Relaxed crystal structures

CsAgC2 (P42/mmc), relaxed in r2SCAN:
{"group": "P4_2/mmc", "cell": {"a": 5.276, "c": 8.7}, "sites": [["Cs", "2e", 0, 0, 0.25], ["Ag", "2b", 0.5, 0.5, 0], ["C", "4k", 0.1175, 0.5, 0.5]]}

CsAgC2 (P4/mmm), relaxed in r2SCAN:
{"group": "P4/mmm", "cell": {"a": 4.797, "c": 5.291}, "sites": [["Ag", "1a", 0, 0, 0], ["Cs", "1d", 0.5, 0.5, 0.5], ["C", "2g", 0, 0, 0.3828]]}

Cs3AgC4 (R-3m), relaxed in r2SCAN:
{"group": "R-3m", "cell": {"a": 5.733, "c": 26.761}, "sites": [["Ag", "3a", 0, 0, 0], ["Cs", "3b", 0, 0, 0.5], ["Cs", "6c", 0, 0, 0.2493], ["C", "6c", 0, 0, 0.076], ["C", "6c", 0, 0, 0.1228]]}

Cs2AgAlC6 (Imm2), relaxed in r2SCAN:
{"group": "Imm2", "cell": {"a": 4.684, "b": 9.999, "c": 11.481}, "sites": [["Al", "2a", 0, 0, 0], ["Ag", "2b", 0, 0.5, 0.1008], ["Cs", "4d", 0, 0.262, 0.7862], ["C", "4c", 0.368, 0, 0.9136], ["C", "4d", 0, 0.1739, 0.0779], ["C", "4d", 0, 0.2968, 0.0909]]}

Cs2AgAlC6 (Pmm2), relaxed in r2SCAN:
{"group": "Pmm2", "cell": {"a": 4.798, "b": 10.196, "c": 5}, "sites": [["Al", "1a", 0, 0, 0], ["Ag", "1b", 0, 0.5, 0.1774], ["Cs", "2h", 0.5, 0.291, 0.6506], ["C", "2e", 0.3714, 0, 0.8303], ["C", "2g", 0, 0.1793, 0.1552], ["C", "2g", 0, 0.3006, 0.1713]]}

Cs2AgAlC6 (Amm2), relaxed in r2SCAN:
{"group": "Amm2", "cell": {"a": 4.781, "b": 10.061, "c": 9.473}, "sites": [["Al", "2a", 0, 0, 0], ["Ag", "2a", 0, 0, 0.6442], ["Cs", "4e", 0.5, 0.309, 0.8564], ["C", "4c", 0.3706, 0, 0.9069], ["C", "4d", 0, 0.1746, 0.0955], ["C", "4d", 0, 0.2959, 0.119]]}

Cs2LuAgC6 (Imm2), relaxed in r2SCAN:
{"group": "Imm2", "cell": {"a": 4.984, "b": 10.622, "c": 11.785}, "sites": [["Lu", "2a", 0, 0, 0], ["Ag", "2b", 0, 0.5, 0.0796], ["Cs", "4d", 0, 0.2435, 0.7686], ["C", "4c", 0.375, 0, 0.887], ["C", "4d", 0, 0.1913, 0.0875], ["C", "4d", 0, 0.3082, 0.0798]]}

Cs2AgAlC6 (Cm), relaxed in r2SCAN:
{"group": "Im", "cell": {"a": 9.929, "b": 4.727, "c": 11.252, "beta": 85.2}, "sites": [["Al", "2a", 0, 0, 0], ["Ag", "2a", 0.4845, 0, 0.1219], ["Cs", "2a", 0.2884, 0, 0.7935], ["Cs", "2a", 0.1871, 0, 0.3895], ["C", "4b", 0.0128, 0.3692, 0.9155], ["C", "2a", 0.1606, 0, 0.0884], ["C", "2a", 0.2818, 0, 0.1067], ["C", "2a", 0.8151, 0, 0.0772], ["C", "2a", 0.6909, 0, 0.1006]]}

Cs3AgC4 (I-4m2), relaxed in PBEsol:
{"group": "I-4m2", "cell": {"a": 4.691, "c": 22.045}, "sites": [["Ag", "2a", 0, 0, 0], ["Cs", "2c", 0, 0.5, 0.25], ["Cs", "4e", 0, 0, 0.4015], ["C", "4e", 0, 0, 0.0917], ["C", "4e", 0, 0, 0.1488]]}

Cs2AgAlC6 (Amm2), relaxed in r2SCAN:
{"group": "Amm2", "cell": {"a": 10.037, "b": 4.677, "c": 11.713}, "sites": [["Cs", "4c", 0.2529, 0, 0], ["Ag", "2a", 0, 0, 0.311], ["Al", "2b", 0.5, 0, 0.2211], ["C", "4c", 0.2018, 0, 0.3058], ["C", "4c", 0.3242, 0, 0.2936], ["C", "4e", 0.5, 0.1322, 0.636]]}

Cs2ScAgC6 (Amm2), relaxed in PBEsol:
{"group": "Amm2", "cell": {"a": 5.189, "b": 10.403, "c": 8.765}, "sites": [["Sc", "2a", 0, 0, 0], ["Ag", "2a", 0, 0, 0.6616], ["Cs", "4e", 0.5, 0.3051, 0.8759], ["C", "4c", 0.379, 0, 0.8908], ["C", "4d", 0, 0.1858, 0.1201], ["C", "4d", 0, 0.3054, 0.1375]]}

Cs2AgGaC6 (Amm2), relaxed in r2SCAN:
{"group": "Amm2", "cell": {"a": 4.76, "b": 10.056, "c": 9.514}, "sites": [["Ga", "2a", 0, 0, 0], ["Ag", "2a", 0, 0, 0.6429], ["Cs", "4e", 0.5, 0.3085, 0.8559], ["C", "4c", 0.3704, 0, 0.9053], ["C", "4d", 0, 0.1744, 0.0952], ["C", "4d", 0, 0.2957, 0.118]]}
